Relaxed structures: Im-3m Li(100) on P63/mmc NiAs(10-11)

11 cells of Li(100) on 6 of NiAs(10-11), with [03-1] along [1-543]; the film is strained by −1.2% and −3.1% in the plane and +4.3% along its normal. The learned potential PET-MAD placed the film on the substrate, for up to three pairs of terminations. DFT then relaxed up to 6 Å on each side of the interface, with the rest of the substrate held and the rest of the film rigid, and the same atoms of each slab alone.

The interface (As60Li77Ni60), relaxed in r2SCAN+rVV10:
197
Lattice="-8.9837 5.8887 0 -3.5935 -11.7773 0 0 0 38.4" pbc="T T F"
Ni -8.983 -7.946 7.436
Ni -5.389 -7.946 7.436
Ni -10.78 -2.057 7.436
Ni -7.186 -2.057 7.436
Ni -3.593 -2.057 7.436
Ni -8.983 3.831 7.436
As -3.591 -11.676 7.862
As -8.982 -5.787 7.862
As -5.388 -5.787 7.862
As -1.795 -5.787 7.862
As -7.185 0.102 7.862
As -3.591 0.102 7.862
Ni -5.388 -10.278 8.382
Ni -10.778 -4.389 8.382
Ni -7.185 -4.389 8.382
Ni -3.591 -4.389 8.382
Ni -8.982 1.499 8.382
Ni -5.388 1.499 8.382
As -7.188 -8.752 8.473
As -3.594 -8.752 8.473
As -8.984 -2.863 8.473
As -5.391 -2.863 8.473
As -1.797 -2.863 8.473
As -7.188 3.025 8.473
Ni -10.785 -6.554 9.54
Ni -7.191 -6.554 9.54
Ni -3.598 -6.554 9.54
Ni -8.988 -0.666 9.54
Ni -5.395 -0.666 9.54
Ni -1.801 -0.666 9.54
As -5.389 -10.348 10.716
As -10.779 -4.459 10.716
As -7.185 -4.459 10.716
As -3.592 -4.459 10.716
As -8.982 1.429 10.716
As -5.389 1.429 10.716
Ni -7.184 -8.693 10.873
Ni -3.591 -8.693 10.873
Ni -8.981 -2.805 10.873
Ni -5.388 -2.805 10.873
Ni -1.794 -2.805 10.873
Ni -7.184 3.084 10.873
As -8.984 -7.078 11.071
As -5.39 -7.078 11.071
As -10.78 -1.189 11.071
As -7.187 -1.189 11.071
As -3.594 -1.189 11.071
As -8.984 4.699 11.071
Ni -3.593 -10.823 12.19
Ni -8.984 -4.934 12.19
Ni -5.39 -4.934 12.19
Ni -1.797 -4.934 12.19
Ni -7.187 0.955 12.19
Ni -3.594 0.955 12.19
As -7.187 -8.665 13.291
As -3.593 -8.665 13.291
As -8.984 -2.777 13.291
As -5.39 -2.776 13.291
As -1.797 -2.776 13.291
As -7.187 3.112 13.291
Ni -8.984 -7.056 13.511
Ni -5.39 -7.056 13.511
Ni -10.78 -1.167 13.511
Ni -7.187 -1.167 13.511
Ni -3.594 -1.167 13.511
Ni -8.984 4.721 13.511
As -10.78 -5.447 13.731
As -7.187 -5.447 13.731
As -3.593 -5.447 13.731
As -8.984 0.442 13.731
As -5.39 0.442 13.731
As -1.797 0.442 13.731
Ni -5.385 -9.182 14.802
Ni -10.777 -3.297 14.802
Ni -7.187 -3.295 14.799
Ni -3.591 -3.296 14.793
Ni -8.97 2.597 14.797
Ni -5.377 2.593 14.798
As -8.976 -7.003 15.941
As -5.399 -7.015 15.947
As -10.794 -1.129 15.944
As -7.203 -1.106 15.928
As -3.605 -1.099 15.923
As -8.976 4.787 15.931
Ni -10.778 -5.366 16.205
Ni -7.185 -5.38 16.187
Ni -3.593 -5.387 16.178
Ni -8.996 0.514 16.18
Ni -5.398 0.529 16.2
Ni -1.8 0.525 16.193
As -3.591 -9.649 16.315
As -8.977 -3.765 16.313
As -5.386 -3.775 16.294
As -1.798 -3.766 16.284
As -7.183 2.129 16.303
As -3.593 2.131 16.319
Ni -5.418 -1.641 17.43
Ni -1.803 -1.638 17.43
Ni -7.187 -7.533 17.495
Ni -3.622 -7.536 17.497
Ni -8.997 -1.639 17.474
Ni -7.163 4.251 17.466
As -7.182 -5.363 18.628
As -3.592 -5.378 18.61
Ni -1.809 -3.876 18.639
As -9.004 0.524 18.607
As -5.41 0.503 18.649
As -1.805 0.508 18.636
Ni -3.58 -9.791 18.679
As -10.75 -5.386 18.656
Ni -8.971 -3.884 18.682
Ni -5.38 -3.88 18.651
Ni -7.191 2.011 18.66
Ni -3.608 1.986 18.692
As -3.614 -2.29 18.901
As -8.984 3.575 18.902
As -5.41 -8.284 19.029
As -8.959 -8.229 19.021
As -10.785 -2.337 18.971
As -7.176 -2.339 18.968
Li -5.402 -5.986 20.245
Li -7.247 -0.051 20.271
Li -3.616 0.019 20.325
Li -8.977 5.842 20.254
Li -8.908 -5.899 20.381
Li -1.807 -5.894 20.352
Li -1.823 -1.907 20.534
Li -8.984 -1.973 20.646
Li -7.205 4.033 20.607
Li -3.591 -7.877 20.675
Li -3.636 -3.963 20.733
Li -5.364 -1.842 20.661
Li -8.962 1.937 20.756
Li -7.159 -7.968 20.926
Li -10.746 -4.035 20.878
Li -7.034 -3.984 20.917
Li -5.555 1.828 20.918
Li -5.301 -10.043 20.971
Li -4.058 -5.805 22.877
Li -8.81 -0.115 22.894
Li -9.175 4.599 22.945
Li -1.796 -3.891 23.009
Li -2.868 -0.742 23.121
Li -11.009 -1.634 23.156
Li -9.44 -7.205 23.31
Li -6.116 -0.584 23.4
Li -7.579 2.272 23.385
Li -6.864 -5.809 23.456
Li -11.553 -4.753 23.528
Li -8.637 -3.292 23.476
Li -4.776 -3.194 23.519
Li -4.106 1.807 23.5
Li -4.964 -8.549 23.556
Li -5.045 -10.723 25.648
Li -7.168 -8.047 25.648
Li -4.555 -5.905 25.648
Li -9.292 -5.37 25.648
Li -1.941 -3.764 25.648
Li -6.678 -3.229 25.648
Li -11.415 -2.693 25.648
Li -4.065 -1.087 25.648
Li -8.802 -0.552 25.648
Li -6.188 1.589 25.648
Li -8.312 4.266 25.648
Li -4.803 -8.311 27.406
Li -9.539 -7.776 27.406
Li -2.189 -6.17 27.406
Li -6.926 -5.634 27.406
Li -11.663 -5.099 27.406
Li -4.313 -3.493 27.406
Li -9.05 -2.958 27.406
Li -1.699 -1.352 27.406
Li -6.436 -0.816 27.406
Li -3.823 1.325 27.406
Li -8.559 1.86 27.406
Li -5.049 -10.715 29.177
Li -7.172 -8.039 29.177
Li -4.559 -5.897 29.177
Li -9.296 -5.362 29.177
Li -1.945 -3.756 29.177
Li -6.682 -3.221 29.177
Li -11.419 -2.685 29.177
Li -4.069 -1.079 29.177
Li -8.806 -0.544 29.177
Li -6.192 1.597 29.177
Li -8.316 4.274 29.177
Li -4.807 -8.304 31.096
Li -9.544 -7.769 31.096
Li -2.194 -6.163 31.096
Li -6.931 -5.627 31.096
Li -11.668 -5.092 31.096
Li -4.317 -3.486 31.096
Li -9.054 -2.951 31.096
Li -1.704 -1.345 31.096
Li -6.441 -0.809 31.096
Li -3.827 1.332 31.096
Li -8.564 1.867 31.096

The strained slab of Im-3m Li(100) alone (Li77), relaxed in r2SCAN+rVV10:
77
Lattice="-8.9837 5.8887 0 -3.5935 -11.7773 0 0 0 24" pbc="T T F"
Li -4.8 -8.297 6.552
Li -9.537 -7.762 6.552
Li -2.187 -6.156 6.552
Li -6.924 -5.621 6.552
Li -11.661 -5.085 6.552
Li -4.31 -3.479 6.552
Li -9.047 -2.944 6.552
Li -1.697 -1.338 6.552
Li -6.434 -0.803 6.552
Li -3.82 1.339 6.552
Li -8.557 1.874 6.552
Li -5.042 -10.709 8.471
Li -7.165 -8.032 8.471
Li -4.552 -5.891 8.471
Li -9.289 -5.355 8.471
Li -1.939 -3.749 8.471
Li -6.675 -3.214 8.471
Li -11.412 -2.679 8.471
Li -4.062 -1.073 8.471
Li -8.799 -0.537 8.471
Li -6.185 1.604 8.471
Li -8.309 4.281 8.471
Li -4.795 -8.304 10.243
Li -9.532 -7.769 10.243
Li -2.182 -6.163 10.243
Li -6.919 -5.627 10.243
Li -11.655 -5.092 10.243
Li -4.305 -3.486 10.243
Li -9.042 -2.95 10.243
Li -1.692 -1.345 10.243
Li -6.429 -0.809 10.243
Li -3.815 1.332 10.243
Li -8.552 1.868 10.243
Li -5.038 -10.716 11.999
Li -7.162 -8.04 11.999
Li -4.548 -5.898 11.999
Li -9.285 -5.363 11.999
Li -1.935 -3.757 11.999
Li -6.672 -3.221 11.999
Li -11.408 -2.686 11.999
Li -4.058 -1.08 11.999
Li -8.795 -0.545 11.999
Li -6.181 1.596 11.999
Li -8.305 4.273 11.999
Li -4.796 -8.304 13.758
Li -9.533 -7.768 13.758
Li -2.183 -6.162 13.758
Li -6.919 -5.627 13.758
Li -11.656 -5.092 13.758
Li -4.306 -3.486 13.758
Li -9.043 -2.95 13.758
Li -1.693 -1.344 13.758
Li -6.429 -0.809 13.758
Li -3.816 1.332 13.758
Li -8.553 1.868 13.758
Li -5.042 -10.708 15.529
Li -7.166 -8.031 15.529
Li -4.552 -5.89 15.529
Li -9.289 -5.355 15.529
Li -1.939 -3.749 15.529
Li -6.676 -3.213 15.529
Li -11.412 -2.678 15.529
Li -4.062 -1.072 15.529
Li -8.799 -0.537 15.529
Li -6.185 1.605 15.529
Li -8.309 4.281 15.529
Li -4.8 -8.297 17.448
Li -9.537 -7.761 17.448
Li -2.187 -6.155 17.448
Li -6.924 -5.62 17.448
Li -11.661 -5.085 17.448
Li -4.31 -3.479 17.448
Li -9.047 -2.943 17.448
Li -1.697 -1.337 17.448
Li -6.434 -0.802 17.448
Li -3.821 1.339 17.448
Li -8.557 1.874 17.448

The interface (As60Li77Ni60), relaxed in r2SCAN+rVV10:
197
Lattice="-8.9837 5.8887 0 -3.5935 -11.7773 0 0 0 38.4" pbc="T T F"
As -3.595 -11.712 7.486
As -8.985 -5.824 7.486
As -5.392 -5.824 7.486
As -1.798 -5.824 7.486
As -7.189 0.065 7.486
As -3.595 0.065 7.486
Ni -5.392 -10.181 7.938
As -7.188 -8.717 7.877
As -3.594 -8.717 7.877
Ni -10.782 -4.292 7.938
Ni -7.189 -4.292 7.938
Ni -3.595 -4.292 7.938
As -8.985 -2.829 7.877
As -5.391 -2.829 7.877
As -1.798 -2.829 7.877
Ni -8.986 1.597 7.938
Ni -5.392 1.597 7.938
As -7.188 3.06 7.877
Ni -10.784 -6.552 8.989
Ni -7.19 -6.552 8.989
Ni -3.597 -6.552 8.989
Ni -8.987 -0.663 8.989
Ni -5.394 -0.663 8.989
Ni -1.8 -0.663 8.989
As -5.389 -10.341 10.196
As -10.779 -4.453 10.196
As -7.186 -4.453 10.196
As -3.592 -4.453 10.196
As -8.983 1.436 10.196
As -5.389 1.436 10.196
Ni -7.186 -8.713 10.327
Ni -3.593 -8.713 10.327
Ni -8.983 -2.825 10.327
Ni -5.389 -2.825 10.327
Ni -1.796 -2.825 10.327
Ni -7.186 3.064 10.327
As -8.984 -7.059 10.49
As -5.391 -7.059 10.49
As -10.781 -1.17 10.49
As -7.187 -1.17 10.49
As -3.594 -1.17 10.49
As -8.984 4.718 10.49
Ni -3.595 -10.819 11.705
Ni -8.985 -4.93 11.705
Ni -5.392 -4.93 11.705
Ni -1.798 -4.93 11.705
Ni -7.189 0.958 11.705
Ni -3.595 0.958 11.705
As -7.187 -8.665 12.749
As -3.593 -8.665 12.749
As -8.984 -2.777 12.749
As -5.39 -2.776 12.749
As -1.797 -2.776 12.749
As -7.187 3.112 12.749
Ni -8.984 -7.056 12.969
Ni -5.39 -7.056 12.969
Ni -10.78 -1.167 12.969
Ni -7.187 -1.167 12.969
Ni -3.594 -1.167 12.969
Ni -8.984 4.721 12.969
As -10.78 -5.447 13.189
As -7.187 -5.447 13.189
As -3.593 -5.447 13.189
As -8.984 0.442 13.189
As -5.39 0.442 13.189
As -1.797 0.442 13.189
Ni -5.408 -9.164 14.287
Ni -10.758 -3.281 14.29
Ni -7.206 -3.286 14.278
Ni -3.583 -3.267 14.295
Ni -8.962 2.591 14.27
Ni -5.404 2.598 14.277
As -8.988 -7.05 15.428
As -5.413 -7.046 15.424
As -10.795 -1.142 15.41
As -7.2 -1.126 15.415
As -3.588 -1.129 15.402
As -8.978 4.705 15.434
Ni -3.6 -5.434 15.515
Ni -1.785 0.45 15.546
Ni -10.809 -5.453 15.561
Ni -7.175 -5.435 15.591
Ni -9.004 0.475 15.628
Ni -5.396 0.466 15.593
As -3.594 -9.638 15.779
As -8.983 -3.826 15.811
As -5.407 -3.765 15.787
As -1.776 -3.757 15.811
As -7.19 2.104 15.81
As -3.612 2.127 15.817
Ni -9.015 -1.65 16.942
Ni -7.224 -7.51 17.018
Ni -3.628 -7.469 17.023
Ni -5.365 -1.626 16.956
Ni -1.794 -1.621 17.007
Ni -7.157 4.244 17.031
As -3.605 -5.18 17.82
As -1.792 0.582 17.904
As -10.813 -5.36 17.969
As -7.13 -5.383 18.083
As -5.392 0.509 18.078
Ni -3.599 -9.692 18.189
Ni -8.966 -3.774 18.213
Ni -5.441 -3.743 18.235
As -9.094 0.442 18.175
Ni -7.233 2.04 18.18
Ni -3.65 2.119 18.242
Ni -1.759 -3.778 18.262
As -10.812 -2.33 18.516
As -3.566 -2.306 18.541
As -7.218 -2.22 18.494
As -5.403 -8.23 18.553
As -8.926 3.533 18.709
As -5.503 3.493 18.765
Ni -9.002 -6.065 19.139
Ni -5.188 -6.068 19.14
Ni -2.129 -6.097 19.23
Ni -3.496 -0.168 19.18
Ni -0.057 -0.154 19.211
Ni -7.208 -0.097 19.333
Li -7.2 -7.55 20.135
Li -5.373 -1.709 20.129
Li -5.52 -10.214 20.204
Li -10.652 -4.298 20.197
Li -3.625 -4.143 20.243
Li -9.099 -1.619 20.172
Li -3.623 -7.985 20.329
Li -7.284 -4.022 20.265
Li -1.712 -1.855 20.341
Li -4.841 1.472 20.595
Li -9.709 1.252 20.688
Li -7.337 2.121 20.667
Li -7.177 4.687 20.712
Li -5.497 -5.745 21.456
Li -3.397 -0.601 21.842
Li -3.707 -11.03 21.92
Li -8.515 -5.696 21.943
Li -7.236 -0.628 21.895
Li -2.815 -6.133 22.045
Li -5.75 -8.368 22.435
Li -10.201 -2.841 22.501
Li -5.296 -3.223 22.652
Li -9.257 4.075 23.36
Li -8.463 -8.239 23.492
Li -2.726 -3.551 23.57
Li -7.279 1.774 23.665
Li -7.786 -3.193 23.807
Li -9.59 -0.255 23.795
Li -10.515 -5.426 23.9
Li -2.489 1.064 23.908
Li -3.508 -8.515 23.971
Li -5.226 -0.741 23.997
Li -5.696 -5.86 24.08
Li -3.751 -10.906 25.692
Li -5.875 -8.229 25.692
Li -3.261 -6.088 25.692
Li -7.998 -5.553 25.692
Li -5.384 -3.412 25.692
Li -10.121 -2.876 25.692
Li -2.771 -1.27 25.692
Li -7.508 -0.735 25.692
Li -4.894 1.406 25.692
Li -9.631 1.942 25.692
Li -7.018 4.083 25.692
Li -3.509 -8.494 27.451
Li -8.246 -7.958 27.451
Li -5.632 -5.817 27.451
Li -10.369 -5.282 27.451
Li -3.019 -3.676 27.451
Li -7.756 -3.14 27.451
Li -5.142 -0.999 27.451
Li -9.879 -0.464 27.451
Li -2.529 1.142 27.451
Li -7.266 1.678 27.451
Li -9.389 4.354 27.451
Li -3.755 -10.898 29.222
Li -5.878 -8.221 29.222
Li -3.265 -6.08 29.222
Li -8.002 -5.545 29.222
Li -5.388 -3.403 29.222
Li -10.125 -2.868 29.222
Li -2.775 -1.262 29.222
Li -7.512 -0.727 29.222
Li -4.898 1.415 29.222
Li -9.635 1.95 29.222
Li -7.022 4.091 29.222
Li -3.513 -8.487 31.141
Li -8.25 -7.951 31.141
Li -5.637 -5.81 31.141
Li -10.374 -5.275 31.141
Li -3.023 -3.669 31.141
Li -7.76 -3.134 31.141
Li -5.147 -0.992 31.141
Li -9.884 -0.457 31.141
Li -2.533 1.149 31.141
Li -7.27 1.685 31.141
Li -9.394 4.361 31.141
